Relaxed structures: P63/mmc Tl(0001) on P42/mnm TiO2(100)

5 cells of Tl(0001) on 4 of TiO2(100), with [1-100] along [001]; the film is strained by +4.9% and −2.4% in the plane and −1.1% along its normal. The learned potential PET-MAD placed the film on the substrate, for up to three pairs of terminations. DFT then relaxed up to 6 Å on each side of the interface, with the rest of the substrate held and the rest of the film rigid, and the same atoms of each slab alone.

The strained slab of P63/mmc Tl(0001) alone (Tl25), relaxed in r2SCAN+rVV10:
25
Lattice="-5.9148 0 0 -2.9574 -9.175 0 0 0 25.6" pbc="T T F"
Tl -7.289 -7.341 7.287
Tl -4.331 -5.507 7.288
Tl -1.374 -3.672 7.289
Tl -4.331 -1.837 7.287
Tl -1.374 0 7.288
Tl -4.984 -3.702 10.05
Tl -4.984 -0.032 10.049
Tl -4.984 -7.372 10.051
Tl -2.027 -5.538 10.05
Tl -2.027 -1.867 10.05
Tl -4.167 -9.169 12.807
Tl -7.124 -7.335 12.807
Tl -4.167 -5.5 12.807
Tl -1.209 -3.665 12.807
Tl -4.167 -1.83 12.807
Tl -7.94 -9.169 15.528
Tl -4.983 -7.334 15.528
Tl -2.026 -5.499 15.528
Tl -4.983 -3.664 15.528
Tl -2.026 -1.829 15.528
Tl -4.17 -9.172 18.306
Tl -7.127 -7.337 18.306
Tl -4.17 -5.502 18.306
Tl -1.212 -3.667 18.306
Tl -4.17 -1.832 18.306
